Relaxed structures: R-3 La4Ti3O12(01-12) on R-3m Ge4As2Te7(0001)

2 cells of La4Ti3O12(01-12) on 7 of Ge4As2Te7(0001), with [20-2-1] along [41-50]; the film is strained by +2.4% and −1.3% in the plane and −0.2% along its normal. The learned potential PET-MAD placed the film on the substrate, for up to three pairs of terminations. DFT then relaxed up to 6 Å on each side of the interface, with the rest of the substrate held and the rest of the film rigid, and the same atoms of each slab alone.

The interface (14 As, 28 Ge, 32 La, 96 O, 49 Te and 24 Ti atoms), relaxed in r2SCAN+rVV10:
243
Lattice="-2.0711 10.762 0 -8.2846 -7.1746 0 0 0 53.76" pbc="T T F"
Te -8.283 -7.174 6.756
Te -6.212 -3.586 6.756
Te -8.283 0.001 6.756
Te -4.141 0.001 6.756
Te -6.212 3.588 6.756
Te -2.07 3.588 6.756
Te -4.141 7.176 6.756
As -8.284 -4.783 8.293
As -6.213 -1.195 8.293
As -2.07 -1.195 8.293
As -8.284 2.392 8.293
As -4.141 2.392 8.293
As -6.213 5.979 8.293
As -2.07 5.979 8.293
Te -8.28 -2.39 10.128
Te -4.138 -2.39 10.128
Te -6.209 1.198 10.128
Te -2.067 1.198 10.128
Te -8.28 4.785 10.128
Te -4.138 4.785 10.128
Te -2.067 8.372 10.128
Ge -6.213 -3.587 11.793
Ge -8.285 0 11.793
Ge -4.142 0 11.793
Ge 0 0 11.793
Ge -6.213 3.587 11.793
Ge -2.071 3.587 11.793
Ge -4.142 7.175 11.793
Te -8.285 -4.783 13.589
Te -6.213 -1.196 13.589
Te -2.071 -1.196 13.589
Te -8.285 2.392 13.589
Te -4.142 2.392 13.589
Te -6.213 5.979 13.589
Te -2.071 5.979 13.589
Ge -8.285 -2.392 15.302
Ge -4.142 -2.392 15.302
Ge -6.213 1.196 15.302
Ge -2.071 1.196 15.302
Ge -8.285 4.783 15.302
Ge -4.142 4.783 15.302
Ge -2.071 8.37 15.302
Te -6.213 -3.587 17.062
Te -8.285 0 17.062
Te -4.142 0 17.062
Te 0 0 17.062
Te -6.213 3.587 17.062
Te -2.071 3.587 17.062
Te -4.142 7.175 17.062
Ge -8.285 -4.783 18.823
Ge -6.213 -1.196 18.823
Ge -2.071 -1.196 18.823
Ge -8.285 2.392 18.823
Ge -4.142 2.392 18.823
Ge -6.213 5.979 18.823
Ge -2.071 5.979 18.823
Te -8.285 -2.392 20.535
Te -4.142 -2.392 20.535
Te -6.213 1.196 20.535
Te -2.071 1.196 20.535
Te -8.285 4.783 20.535
Te -4.142 4.783 20.535
Te -2.071 8.37 20.535
Ge -6.213 -3.587 22.331
Ge -8.285 0 22.331
Ge -4.142 0 22.331
Ge 0 0 22.331
Ge -6.213 3.587 22.331
Ge -2.071 3.587 22.331
Ge -4.142 7.175 22.331
Te -8.276 -4.792 24.037
Te -6.176 -1.187 24.008
Te -2.088 -1.175 23.987
Te -8.288 2.415 24.008
Te -4.169 2.393 24.016
Te -6.228 5.979 24.038
Te -2.075 5.992 24.03
As -4.269 -2.499 25.827
As -1.97 0.998 25.79
As -6.064 1.255 25.816
As -8.354 4.702 25.802
As -8.372 -2.348 25.946
As -4.108 4.847 25.994
As -2.108 8.209 25.96
Te -4.115 -0.027 27.301
Te -6.254 -3.581 27.375
Te -6.182 3.608 27.412
Te -2.043 3.612 27.408
Te -2.087 10.717 27.418
Te -8.364 0.041 27.467
Te -4.131 7.142 27.532
O -7.06 -0.698 30.119
O -3.02 2.827 30.114
La -9.187 -1.986 30.266
La -5.085 1.562 30.257
O -9.209 4.055 30.488
O -5.074 7.649 30.48
O -7.658 -3.681 30.662
La -5.384 -2.583 30.74
O -3.513 -0.11 30.689
La -1.259 0.979 30.737
O -7.003 5.8 30.941
O -2.862 9.374 30.923
O -3.23 5.576 31.012
O -7.382 1.992 31.051
Ti -7.578 4.08 31.137
Ti -3.438 7.655 31.137
O -9.5 0.067 31.55
O -5.367 3.652 31.555
Ti -7.58 0.238 31.742
Ti -3.452 3.817 31.711
O -5.668 0.333 32.212
O -1.532 3.914 32.174
Ti -7.889 -3.79 32.533
O -7.672 -1.703 32.507
O -3.528 1.881 32.53
Ti -3.741 -0.198 32.552
O -8.459 -5.556 32.688
O -4.308 -1.97 32.709
O -7.847 3.989 32.95
O -3.701 7.564 32.943
La -9.853 2.592 32.972
La -5.722 6.178 32.979
O -6.156 -3.881 33.193
O -1.999 -0.3 33.192
O -7.81 0.794 33.635
O -3.672 4.388 33.624
La -5.941 2.413 33.731
La -1.804 5.988 33.733
La -6.166 -1.575 34.402
La -2.025 2.015 34.403
O -8.474 -3.525 34.486
O -4.318 0.049 34.501
O -5.964 4.699 34.888
O -1.821 8.285 34.88
La -6.423 -5.467 35.113
La -2.281 -1.88 35.111
O -4.275 -3.229 35.167
O -0.129 0.363 35.166
O -7.831 2.787 35.449
O -3.689 6.374 35.449
Ti -8.397 1.023 35.626
Ti -4.255 4.611 35.626
O -8.616 -1.055 35.686
O -4.474 2.532 35.686
O -6.419 0.598 36.199
O -2.277 4.185 36.199
Ti -8.611 -2.915 36.308
Ti -4.468 0.672 36.308
O -6.662 -2.842 36.419
O -2.52 0.746 36.419
O -8.607 -4.778 36.931
O -4.465 -1.191 36.931
Ti -4.682 -3.266 36.99
Ti -0.54 0.321 36.99
O -7.322 5.732 37.168
O -3.18 9.319 37.168
O -8.813 0.96 37.455
La -6.679 3.215 37.516
O -4.671 4.547 37.455
La -2.537 6.803 37.516
O -9.204 3.814 37.76
O -5.061 7.401 37.76
O -8.673 -2.373 38.188
La -6.913 -0.674 38.222
O -4.531 1.215 38.188
La -2.771 2.914 38.222
La -7.121 -4.651 38.893
O -5.363 -2.953 38.929
La -2.978 -1.063 38.893
O -1.221 0.634 38.929
O -6.905 1.623 39.357
O -2.763 5.21 39.357
La -9.427 2.223 39.6
La -5.285 5.81 39.6
O -7.295 4.475 39.661
O -3.153 8.062 39.661
O -8.788 -0.294 39.948
O -4.645 3.293 39.948
Ti -5.212 1.53 40.125
Ti -1.069 5.117 40.125
O -5.43 -0.548 40.185
O -1.288 3.039 40.185
O -7.376 -2.483 40.699
O -3.233 1.105 40.699
Ti -5.425 -2.408 40.808
Ti -1.283 1.179 40.808
O -7.619 -5.922 40.919
O -3.476 -2.335 40.919
O -5.421 -4.272 41.43
O -1.279 -0.684 41.43
Ti -7.71 4.415 41.49
Ti -3.568 8.003 41.49
O -8.279 2.651 41.667
O -4.137 6.238 41.667
La -7.636 0.135 42.016
O -5.627 1.467 41.955
La -3.493 3.722 42.016
O -1.485 5.054 41.955
O -5.995 4.316 42.212
O -1.852 7.903 42.212
O -5.579 -1.785 42.623
O -1.436 1.802 42.623
La -7.881 -3.74 42.717
La -3.738 -0.153 42.717
La -10.164 3.01 43.382
La -6.021 6.597 43.382
O -8.27 4.601 43.498
O -4.128 8.189 43.498
O -7.885 -1.445 43.941
O -3.743 2.143 43.941
O -8.28 1.461 44.14
La -6.268 2.842 44.134
O -4.138 5.048 44.14
La -2.126 6.429 44.134
O -5.547 0.208 44.43
O -1.405 3.796 44.43
O -6.364 -3.636 44.581
Ti -6.139 -1.553 44.576
O -2.222 -0.049 44.581
Ti -1.996 2.035 44.576
O -8.367 -5.715 44.921
O -4.225 -2.128 44.921
Ti -6.468 -5.584 45.403
Ti -2.326 -1.996 45.403
O -6.61 5.38 45.575
O -2.468 8.968 45.575
Ti -8.522 1.365 45.958
Ti -4.38 4.952 45.958
O -8.731 3.423 46.103
O -4.589 7.011 46.103
O -9.101 -0.348 46.172
O -4.959 3.24 46.172
La -8.669 -2.671 46.39
La -4.526 0.917 46.39
O -6.369 -1.669 46.458
O -6.871 1.394 46.535
O -2.227 1.918 46.458
O -2.729 4.981 46.535
La -4.86 -3.365 46.842
La -0.718 0.222 46.842
O -6.905 -4.62 47.006
O -2.763 -1.033 47.006

The strained slab of R-3 La4Ti3O12(01-12) alone (32 La, 96 O and 24 Ti atoms), relaxed in r2SCAN+rVV10:
152
Lattice="-2.0711 10.762 0 -8.2846 -7.1746 0 0 0 30.24" pbc="T T F"
O -7.117 -0.714 6.665
O -2.974 2.874 6.665
La -9.194 -1.993 6.825
La -5.051 1.595 6.825
O -9.251 4.037 7.132
O -5.11 7.625 7.133
O -7.673 -3.685 7.217
O -3.53 -0.097 7.217
La -5.403 -2.615 7.316
La -1.26 0.972 7.315
O -7.025 5.778 7.509
O -2.883 9.365 7.509
O -7.367 2.002 7.572
O -3.226 5.59 7.572
Ti -7.605 4.065 7.722
Ti -3.463 7.652 7.722
O -9.492 0.057 8.114
O -5.35 3.645 8.113
Ti -7.579 0.241 8.265
Ti -3.437 3.829 8.265
O -5.661 0.375 8.74
O -1.519 3.963 8.741
Ti -7.893 -3.781 9.101
O -7.644 -1.704 9.061
Ti -3.751 -0.194 9.101
O -3.503 1.884 9.061
O -8.486 -5.537 9.265
O -4.343 -1.95 9.265
La -9.864 2.586 9.54
O -7.846 3.974 9.535
La -5.722 6.174 9.54
O -3.704 7.562 9.535
O -6.157 -3.888 9.749
O -2.015 -0.3 9.749
O -7.805 0.796 10.189
O -3.664 4.383 10.189
La -5.942 2.407 10.299
La -1.8 5.994 10.299
O -8.472 -3.52 11.05
La -6.174 -1.567 10.968
O -4.33 0.067 11.05
La -2.032 2.02 10.968
O -5.961 4.698 11.455
O -1.819 8.285 11.454
La -6.421 -5.47 11.676
O -4.273 -3.227 11.728
La -2.279 -1.883 11.676
O -0.131 0.36 11.728
O -7.828 2.786 12.012
O -3.686 6.373 12.012
O -8.613 -1.056 12.249
Ti -8.394 1.023 12.189
O -4.47 2.532 12.249
Ti -4.252 4.61 12.189
O -6.416 0.597 12.762
O -2.274 4.185 12.762
Ti -8.608 -2.916 12.871
Ti -4.465 0.672 12.871
O -6.659 -2.842 12.983
O -2.516 0.745 12.983
O -8.604 -4.779 13.494
O -4.462 -1.191 13.494
Ti -4.679 -3.266 13.553
Ti -0.537 0.321 13.553
O -7.319 5.731 13.731
O -3.177 9.319 13.731
O -8.81 0.96 14.018
O -4.668 4.547 14.018
La -6.676 3.215 14.079
La -2.533 6.802 14.079
O -9.2 3.813 14.323
O -5.058 7.401 14.323
O -8.67 -2.373 14.751
La -6.91 -0.674 14.785
O -4.528 1.214 14.751
La -2.768 2.913 14.785
La -7.118 -4.651 15.456
O -5.36 -2.953 15.492
La -2.975 -1.064 15.456
O -1.218 0.634 15.492
O -6.902 1.622 15.92
O -2.76 5.21 15.92
La -9.424 2.222 16.163
O -7.292 4.475 16.224
La -5.282 5.81 16.163
O -3.15 8.062 16.224
O -8.784 -0.294 16.511
O -4.642 3.293 16.511
O -5.427 -0.549 16.748
Ti -5.209 1.53 16.688
O -1.285 3.039 16.748
Ti -1.066 5.117 16.688
O -7.372 -2.483 17.262
O -3.23 1.104 17.262
Ti -5.422 -2.409 17.371
Ti -1.28 1.179 17.371
O -7.615 -5.923 17.482
O -3.473 -2.335 17.482
O -5.418 -4.272 17.993
O -1.276 -0.685 17.993
Ti -7.707 4.415 18.053
Ti -3.565 8.002 18.053
O -8.276 2.651 18.231
O -4.134 6.238 18.231
O -5.624 1.466 18.518
O -1.482 5.053 18.518
La -7.632 0.134 18.579
La -3.49 3.722 18.579
O -5.991 4.316 18.776
O -1.849 7.903 18.776
O -5.575 -1.786 19.187
O -1.433 1.802 19.187
La -7.877 -3.741 19.28
La -3.735 -0.153 19.28
La -10.16 3.009 19.946
La -6.018 6.597 19.946
O -8.267 4.601 20.061
O -4.125 8.188 20.061
O -7.882 -1.445 20.504
O -3.74 2.142 20.504
O -8.277 1.46 20.703
La -6.265 2.842 20.697
O -4.135 5.048 20.703
La -2.123 6.429 20.697
O -5.544 0.208 20.993
O -1.401 3.795 20.993
O -6.361 -3.637 21.144
Ti -6.135 -1.553 21.139
O -2.219 -0.049 21.144
Ti -1.993 2.034 21.139
O -8.364 -5.715 21.484
O -4.222 -2.128 21.484
Ti -6.465 -5.584 21.966
Ti -2.323 -1.997 21.966
O -6.607 5.38 22.138
O -2.465 8.967 22.138
Ti -8.519 1.364 22.521
Ti -4.377 4.951 22.521
O -9.098 -0.348 22.735
O -4.956 3.239 22.735
O -8.728 3.423 22.666
O -4.586 7.01 22.666
La -8.665 -2.671 22.953
O -6.366 -1.67 23.021
La -4.523 0.916 22.953
O -2.224 1.918 23.021
O -6.868 1.394 23.098
O -2.726 4.981 23.098
La -4.857 -3.365 23.405
La -0.715 0.222 23.405
O -6.902 -4.621 23.569
O -2.76 -1.034 23.569
